Relaxed structures: Fm-3m KI(100) on Pm-3m SrTiO3(100)

5 cells of KI(100) on 8 of SrTiO3(100), with [031] along [011]; the film is strained by −0.5% and −0.5% in the plane and +0.3% along its normal. The learned potential PET-MAD placed the film on the substrate, for up to three pairs of terminations. DFT then relaxed up to 6 Å on each side of the interface, with the rest of the substrate held and the rest of the film rigid, and the same atoms of each slab alone.

The interface (30 I, 30 K, 120 O, 40 Sr and 40 Ti atoms), relaxed in r2SCAN+rVV10:
260
Lattice="7.804 7.804 0 -7.804 7.804 0 0 0 51.2" pbc="T T F"
O 1.948 1.948 6.579
O -1.954 5.85 6.579
O 1.948 5.85 6.579
O 5.85 5.85 6.579
O -1.954 9.752 6.579
O 1.948 9.752 6.579
O 5.85 9.752 6.579
O 1.948 13.654 6.579
Sr -3.898 3.904 6.788
Sr 0.004 3.904 6.788
Sr -7.8 7.806 6.788
Sr -3.898 7.806 6.788
Sr 0.004 7.806 6.788
Sr 3.906 7.806 6.788
Sr -3.898 11.708 6.788
Sr 0.004 11.708 6.788
O -0.001 1.949 8.525
Ti -1.95 1.952 8.48
Ti 1.952 1.952 8.48
O -1.952 3.9 8.524
O 1.95 3.9 8.524
Ti -5.852 5.854 8.48
O -3.903 5.851 8.525
Ti -1.95 5.854 8.48
O -0.001 5.851 8.525
Ti 1.952 5.854 8.48
O 3.901 5.851 8.525
Ti 5.854 5.854 8.48
O -5.854 7.802 8.524
O -1.952 7.802 8.524
O 1.95 7.802 8.524
O 5.852 7.802 8.524
O -3.903 9.753 8.525
Ti -1.95 9.756 8.48
O -0.001 9.753 8.525
Ti 1.952 9.756 8.48
O 3.901 9.753 8.525
O -1.952 11.704 8.524
O 1.95 11.704 8.524
O -0.001 13.655 8.525
Sr 0.002 0.001 10.533
O 1.95 1.949 10.491
Sr -3.9 3.903 10.533
Sr 0.002 3.903 10.533
Sr 3.904 3.903 10.533
O -1.952 5.851 10.491
O 1.95 5.851 10.491
O 5.852 5.851 10.491
Sr -3.9 7.805 10.533
Sr 0.002 7.805 10.533
Sr 3.904 7.805 10.533
O -1.952 9.753 10.491
O 1.95 9.753 10.491
O 5.852 9.753 10.491
Sr 0.002 11.707 10.533
O 1.95 13.655 10.491
Ti -1.951 1.951 12.426
O 0 1.951 12.426
Ti 1.951 1.951 12.426
O -1.951 3.902 12.426
O 1.951 3.902 12.426
Ti -5.853 5.853 12.426
O -3.902 5.853 12.426
Ti -1.951 5.853 12.426
O 0 5.853 12.426
Ti 1.951 5.853 12.426
O 3.902 5.853 12.426
Ti 5.853 5.853 12.426
O -5.853 7.804 12.426
O -1.951 7.804 12.426
O 1.951 7.804 12.426
O 5.853 7.804 12.426
O -3.902 9.755 12.426
Ti -1.951 9.755 12.426
O 0 9.755 12.426
Ti 1.951 9.755 12.426
O 3.902 9.755 12.426
O -1.951 11.706 12.426
O 1.951 11.706 12.426
O 0 13.657 12.426
Sr 0 0 14.377
O -1.951 1.951 14.377
O 1.951 1.951 14.377
Sr -3.902 3.902 14.377
Sr 0 3.902 14.377
Sr 3.902 3.902 14.377
O -5.853 5.853 14.377
O -1.951 5.853 14.377
O 1.951 5.853 14.377
O 5.853 5.853 14.377
Sr -3.902 7.804 14.377
Sr 0 7.804 14.377
Sr 3.902 7.804 14.377
O -1.951 9.755 14.377
O 1.951 9.755 14.377
Sr 0 11.706 14.377
Ti -1.951 1.951 16.328
O 0 1.951 16.328
Ti 1.951 1.951 16.328
O -1.951 3.902 16.328
O 1.951 3.902 16.328
Ti -5.853 5.853 16.328
O -3.902 5.853 16.328
Ti -1.951 5.853 16.328
O 0 5.853 16.328
Ti 1.951 5.853 16.328
O 3.902 5.853 16.328
Ti 5.853 5.853 16.328
O -5.853 7.804 16.328
O -1.951 7.804 16.328
O 1.951 7.804 16.328
O 5.853 7.804 16.328
O -3.902 9.755 16.328
Ti -1.951 9.755 16.328
O 0 9.755 16.328
Ti 1.951 9.755 16.328
O 3.902 9.755 16.328
O -1.951 11.706 16.328
O 1.951 11.706 16.328
O 0 13.657 16.328
Sr 0 0 18.279
O -1.951 1.951 18.279
O 1.951 1.951 18.279
Sr -3.902 3.902 18.279
Sr 0 3.902 18.279
Sr 3.902 3.902 18.279
O -5.853 5.853 18.279
O -1.951 5.853 18.279
O 1.951 5.853 18.279
O 5.853 5.853 18.279
Sr -3.902 7.804 18.279
Sr 0 7.804 18.279
Sr 3.902 7.804 18.279
O -1.951 9.755 18.279
O 1.951 9.755 18.279
Sr 0 11.706 18.279
O -1.845 3.904 20.193
O 1.876 3.907 20.209
O -3.875 5.777 20.188
Ti -1.987 5.825 20.184
Ti 1.925 5.811 20.23
O 3.907 5.785 20.226
Ti 5.819 5.821 20.237
O 0.016 5.955 20.218
O -5.747 7.825 20.209
O 5.787 7.819 20.209
Ti -5.872 9.724 20.23
Ti -1.982 9.739 20.233
O 0.012 9.677 20.2
Ti 1.919 9.722 20.189
Ti 5.814 9.732 20.184
O -3.877 9.86 20.222
O 3.905 9.86 20.193
O -1.84 11.727 20.221
O 1.881 11.733 20.201
Ti 1.914 13.629 20.191
O 0.019 13.764 20.249
O 0.016 1.882 20.269
O -2.022 7.814 20.262
O 2.051 7.819 20.263
O -5.736 5.904 22.146
O 1.927 9.864 22.143
Sr 0.002 3.891 22.234
O -1.928 5.774 22.156
O 1.943 5.785 22.208
O 5.823 5.894 22.197
Sr -0.016 7.771 22.226
Sr 7.755 7.789 22.249
O -5.754 9.767 22.211
O -1.907 9.826 22.203
O 5.778 9.762 22.15
Sr 3.86 11.687 22.222
Sr 3.903 7.724 22.269
Sr -3.935 7.828 22.276
Sr -3.917 11.679 22.342
Sr -0.06 11.671 22.291
O 0.02 1.998 23.9
O -1.901 7.805 23.917
O 1.97 7.845 23.883
O 0.061 13.7 23.907
Ti -2.033 5.795 23.97
Ti 1.928 9.68 23.955
Ti 5.783 9.74 23.967
Ti 1.891 13.588 23.96
Ti 1.835 1.89 24.096
O -1.909 3.928 24.129
Ti 1.866 5.814 24.106
O -3.856 5.922 24.124
Ti -1.988 9.64 24.099
O 3.905 9.779 24.105
O 1.974 11.767 24.092
Ti -1.981 13.598 24.112
O 2.02 3.956 24.208
O 0.021 5.873 24.215
O 3.974 5.887 24.171
O -5.83 7.85 24.226
O 5.896 7.905 24.204
O -3.824 9.79 24.183
O 0.073 9.793 24.225
O -1.923 11.757 24.162
K -3.897 11.696 26.424
K -5.108 7.159 27.025
K 0.723 10.525 27.036
I 0.932 2.187 27.114
K -0.683 5.215 27.089
I 2.191 6.892 27.059
K 5.189 8.559 27.099
I -2.099 8.761 27.128
I -0.942 13.499 27.075
I -3.879 3.954 27.297
I 3.925 3.946 30.5
K 0.835 2.378 30.595
I -0.761 5.501 30.58
K 2.358 7.038 30.573
I -5.435 7.062 30.555
I 5.48 8.634 30.582
K -2.313 8.658 30.599
I 0.811 10.194 30.559
K -0.785 13.314 30.578
K -3.881 3.95 30.671
I 0.804 2.385 34.084
I -3.878 3.946 34.084
K 3.926 3.946 34.084
K -0.756 5.507 34.084
K -5.439 7.067 34.084
I 2.365 7.068 34.084
I -2.317 8.628 34.084
K 5.487 8.628 34.084
K 0.804 10.189 34.084
I -0.756 13.311 34.084
K 0.804 2.385 37.603
K -3.878 3.946 37.603
I 3.926 3.946 37.603
I -0.756 5.507 37.603
I -5.439 7.067 37.603
K 2.365 7.068 37.603
K -2.317 8.628 37.603
I 5.487 8.628 37.603
I 0.804 10.189 37.603
K -0.756 13.311 37.603
I 0.812 2.395 41.093
I -3.87 3.956 41.093
K 3.936 3.954 41.12
K -0.747 5.514 41.12
K -5.429 7.075 41.12
I 2.373 7.078 41.093
I -2.31 8.638 41.093
K 5.496 8.636 41.12
K 0.814 10.197 41.12
I -0.749 13.321 41.093
K 0.81 2.392 44.569
K -3.872 3.953 44.569
I 3.931 3.956 44.632
I -0.752 5.517 44.632
I -5.434 7.078 44.632
K 2.371 7.074 44.569
K -2.311 8.635 44.569
I 5.492 8.639 44.632
I 0.809 10.2 44.632
K -0.75 13.318 44.569

The strained slab of Fm-3m KI(100) alone (30 I and 30 K atoms), relaxed in r2SCAN+rVV10:
60
Lattice="7.804 7.804 0 -7.804 7.804 0 0 0 30.72" pbc="T T F"
I 0.813 2.4 6.572
I -3.869 3.96 6.572
K 3.936 3.956 6.636
K -0.747 5.517 6.636
K -5.429 7.078 6.636
I 2.374 7.082 6.572
I -2.308 8.643 6.572
K 5.497 8.639 6.636
K 0.814 10.199 6.636
I -0.747 13.325 6.572
K 0.812 2.392 10.084
K -3.87 3.953 10.084
I 3.933 3.956 10.111
I -0.75 5.517 10.111
I -5.432 7.077 10.111
K 2.373 7.074 10.084
K -2.309 8.635 10.084
I 5.494 8.638 10.111
I 0.811 10.199 10.111
K -0.748 13.318 10.084
I 0.808 2.388 13.6
I -3.874 3.949 13.6
K 3.93 3.949 13.6
K -0.752 5.51 13.6
K -5.435 7.07 13.6
I 2.369 7.07 13.6
I -2.313 8.631 13.6
K 5.491 8.631 13.6
K 0.808 10.192 13.6
I -0.752 13.313 13.6
K 0.808 2.388 17.119
K -3.874 3.949 17.119
I 3.93 3.949 17.119
I -0.752 5.51 17.119
I -5.435 7.07 17.119
K 2.369 7.07 17.119
K -2.313 8.631 17.119
I 5.491 8.631 17.119
I 0.808 10.192 17.119
K -0.752 13.313 17.119
I 0.816 2.398 20.609
I -3.866 3.959 20.609
K 3.94 3.956 20.635
K -0.743 5.517 20.635
K -5.425 7.078 20.635
I 2.377 7.08 20.609
I -2.305 8.641 20.609
K 5.5 8.639 20.635
K 0.818 10.2 20.635
I -0.745 13.323 20.609
K 0.814 2.395 24.085
K -3.868 3.955 24.085
I 3.935 3.959 24.148
I -0.748 5.52 24.148
I -5.43 7.081 24.148
K 2.375 7.077 24.085
K -2.307 8.638 24.085
I 5.496 8.642 24.148
I 0.813 10.202 24.148
K -0.746 13.32 24.085

The interface (30 I, 30 K, 120 O, 40 Sr and 40 Ti atoms), relaxed in r2SCAN+rVV10:
260
Lattice="7.804 7.804 0 -7.804 7.804 0 0 0 51.84" pbc="T T F"
O 0.046 1.98 6.8
O -1.913 3.937 6.794
O 1.989 3.937 6.794
O -3.856 5.881 6.8
O 0.046 5.881 6.8
O 3.948 5.881 6.8
O -5.815 7.839 6.794
O -1.913 7.839 6.794
O 1.989 7.839 6.794
O 5.891 7.839 6.794
O -3.856 9.783 6.8
O 0.046 9.783 6.8
O 3.948 9.783 6.8
O -1.913 11.741 6.794
O 1.989 11.741 6.794
O 0.046 13.685 6.8
Ti 1.89 1.905 6.888
Ti -2.012 5.806 6.888
Ti 1.89 5.806 6.888
Ti 5.792 5.806 6.888
Ti -2.012 9.708 6.888
Ti 1.89 9.708 6.888
Ti 5.792 9.708 6.888
Ti 1.89 13.61 6.888
Sr -0.035 3.886 8.628
Sr 3.867 3.886 8.628
Sr -3.937 7.787 8.628
Sr -0.035 7.787 8.628
Sr 3.867 7.787 8.628
Sr 7.769 7.787 8.628
Sr -0.035 11.69 8.628
Sr 3.867 11.69 8.628
O -1.932 1.957 8.728
O -5.834 5.859 8.728
O -1.932 5.859 8.728
O 1.97 5.859 8.728
O -5.834 9.761 8.728
O -1.932 9.761 8.728
O 1.97 9.761 8.728
O -1.932 13.663 8.728
Ti 1.908 1.948 10.696
O 0.022 1.952 10.679
O -1.923 3.902 10.68
O 1.979 3.902 10.68
Ti -1.994 5.85 10.696
Ti 1.908 5.85 10.696
Ti 5.81 5.85 10.696
O -3.88 5.854 10.679
O 0.022 5.854 10.679
O 3.924 5.854 10.679
O -5.825 7.804 10.68
O -1.923 7.804 10.68
O 1.979 7.804 10.68
O 5.881 7.804 10.68
O -3.88 9.756 10.679
Ti -1.994 9.752 10.696
O 0.022 9.756 10.679
Ti 1.908 9.752 10.696
O 3.924 9.756 10.679
Ti 5.81 9.752 10.696
O -1.923 11.707 10.68
O 1.979 11.707 10.68
O 0.022 13.658 10.679
Ti 1.908 13.654 10.696
Sr 0 0 12.618
O -1.951 1.951 12.618
O 1.951 1.951 12.618
Sr -3.902 3.902 12.618
Sr 0 3.902 12.618
Sr 3.902 3.902 12.618
O -5.853 5.853 12.618
O -1.951 5.853 12.618
O 1.951 5.853 12.618
O 5.853 5.853 12.618
Sr -3.902 7.804 12.618
Sr 0 7.804 12.618
Sr 3.902 7.804 12.618
O -1.951 9.755 12.618
O 1.951 9.755 12.618
Sr 0 11.706 12.618
Ti -1.951 1.951 14.569
O 0 1.951 14.569
Ti 1.951 1.951 14.569
O -1.951 3.902 14.569
O 1.951 3.902 14.569
Ti -5.853 5.853 14.569
O -3.902 5.853 14.569
Ti -1.951 5.853 14.569
O 0 5.853 14.569
Ti 1.951 5.853 14.569
O 3.902 5.853 14.569
Ti 5.853 5.853 14.569
O -5.853 7.804 14.569
O -1.951 7.804 14.569
O 1.951 7.804 14.569
O 5.853 7.804 14.569
O -3.902 9.755 14.569
Ti -1.951 9.755 14.569
O 0 9.755 14.569
Ti 1.951 9.755 14.569
O 3.902 9.755 14.569
O -1.951 11.706 14.569
O 1.951 11.706 14.569
O 0 13.657 14.569
Sr 0 0 16.52
O -1.951 1.951 16.52
O 1.951 1.951 16.52
Sr -3.902 3.902 16.52
Sr 0 3.902 16.52
Sr 3.902 3.902 16.52
O -5.853 5.853 16.52
O -1.951 5.853 16.52
O 1.951 5.853 16.52
O 5.853 5.853 16.52
Sr -3.902 7.804 16.52
Sr 0 7.804 16.52
Sr 3.902 7.804 16.52
O -1.951 9.755 16.52
O 1.951 9.755 16.52
Sr 0 11.706 16.52
Ti -1.951 1.951 18.471
O 0 1.951 18.471
Ti 1.951 1.951 18.471
O -1.951 3.902 18.471
O 1.951 3.902 18.471
Ti -5.853 5.853 18.471
O -3.902 5.853 18.471
Ti -1.951 5.853 18.471
O 0 5.853 18.471
Ti 1.951 5.853 18.471
O 3.902 5.853 18.471
Ti 5.853 5.853 18.471
O -5.853 7.804 18.471
O -1.951 7.804 18.471
O 1.951 7.804 18.471
O 5.853 7.804 18.471
O -3.902 9.755 18.471
Ti -1.951 9.755 18.471
O 0 9.755 18.471
Ti 1.951 9.755 18.471
O 3.902 9.755 18.471
O -1.951 11.706 18.471
O 1.951 11.706 18.471
O 0 13.657 18.471
Sr 0.003 0.004 20.383
O -1.928 1.952 20.412
Sr -3.904 3.907 20.37
Sr 0.001 3.897 20.369
O 1.944 5.829 20.387
O -1.974 5.851 20.411
Sr -3.905 7.8 20.382
Sr -0.011 7.799 20.354
Sr 3.911 7.811 20.354
O -1.981 9.76 20.412
O 1.961 9.78 20.389
Sr -3.897 11.699 20.369
Sr -0.006 11.714 20.37
O -1.918 13.652 20.413
O -5.857 5.882 20.452
O -5.85 9.724 20.451
O -1.953 3.901 22.318
O 3.914 5.862 22.282
O 1.948 7.805 22.279
O -0.012 9.755 22.282
Ti -1.949 1.973 22.418
O 0.019 1.964 22.445
O 1.975 3.898 22.373
O -3.918 5.846 22.445
Ti -1.955 5.831 22.416
O 0.011 5.835 22.352
Ti 1.969 5.854 22.367
Ti 5.849 5.874 22.418
O -1.95 7.777 22.356
O 5.86 7.83 22.358
O -3.891 9.741 22.409
Ti -1.95 9.737 22.415
Ti 1.929 9.757 22.37
O 3.892 9.766 22.359
O -1.954 11.707 22.428
O 1.936 11.709 22.377
O -0.01 13.664 22.418
O -5.855 7.803 22.502
Ti -5.833 9.757 22.464
Ti 1.93 13.656 22.466
Sr 0.033 7.766 24.046
Sr 3.862 7.843 24.049
Sr 0.036 3.942 24.117
Sr 3.926 3.973 24.115
Sr -0.029 11.637 24.119
Sr 3.87 11.667 24.12
Sr -3.837 7.785 24.164
Sr 7.739 7.827 24.167
O -1.998 2.031 24.32
O -1.894 5.771 24.318
O 2.045 5.916 24.252
O 5.748 5.96 24.316
O -1.854 9.65 24.31
O 1.851 9.69 24.255
O 2.037 2.048 24.422
O 1.877 13.56 24.425
K -5.233 10.071 27.196
K 1.399 13.332 27.192
I -1.905 11.694 27.395
I -0.416 0.682 27.55
K -1.918 3.901 27.491
I 1.098 5.466 27.498
I -3.412 7.119 27.545
I 2.887 10.123 27.49
K 4.345 6.874 27.599
K -0.344 8.712 27.618
I -5.033 10.149 30.895
K -1.91 11.698 30.942
I 1.212 13.248 30.894
K -0.33 0.761 31.002
I -1.911 3.896 30.986
K 1.201 5.436 30.986
K -3.492 7.029 31
I 4.323 7.013 31.019
I -0.339 8.579 31.027
K 2.784 10.155 30.984
I -0.35 0.772 34.48
K -1.911 3.894 34.48
I 1.211 5.455 34.48
I -3.471 7.016 34.48
K 4.332 7.016 34.48
K -0.35 8.576 34.48
K -5.032 10.137 34.48
I 2.772 10.137 34.48
I -1.911 11.698 34.48
K 1.211 13.259 34.48
K -0.35 0.772 37.999
I -1.911 3.894 37.999
K 1.211 5.455 37.999
K -3.471 7.016 37.999
I 4.332 7.016 37.999
I -0.35 8.576 37.999
I -5.032 10.137 37.999
K 2.772 10.137 37.999
K -1.911 11.698 37.999
I 1.211 13.259 37.999
I -0.342 0.782 41.489
K -1.901 3.902 41.515
I 1.218 5.465 41.489
I -3.464 7.026 41.489
K 4.342 7.023 41.515
K -0.34 8.584 41.515
K -5.023 10.145 41.515
I 2.779 10.147 41.489
I -1.903 11.708 41.489
K 1.22 13.266 41.515
K -0.344 0.779 44.965
I -1.906 3.905 45.028
K 1.217 5.462 44.965
K -3.466 7.022 44.965
I 4.337 7.026 45.028
I -0.345 8.587 45.028
I -5.027 10.148 45.028
K 2.778 10.144 44.965
K -1.905 11.705 44.965
I 1.216 13.269 45.028
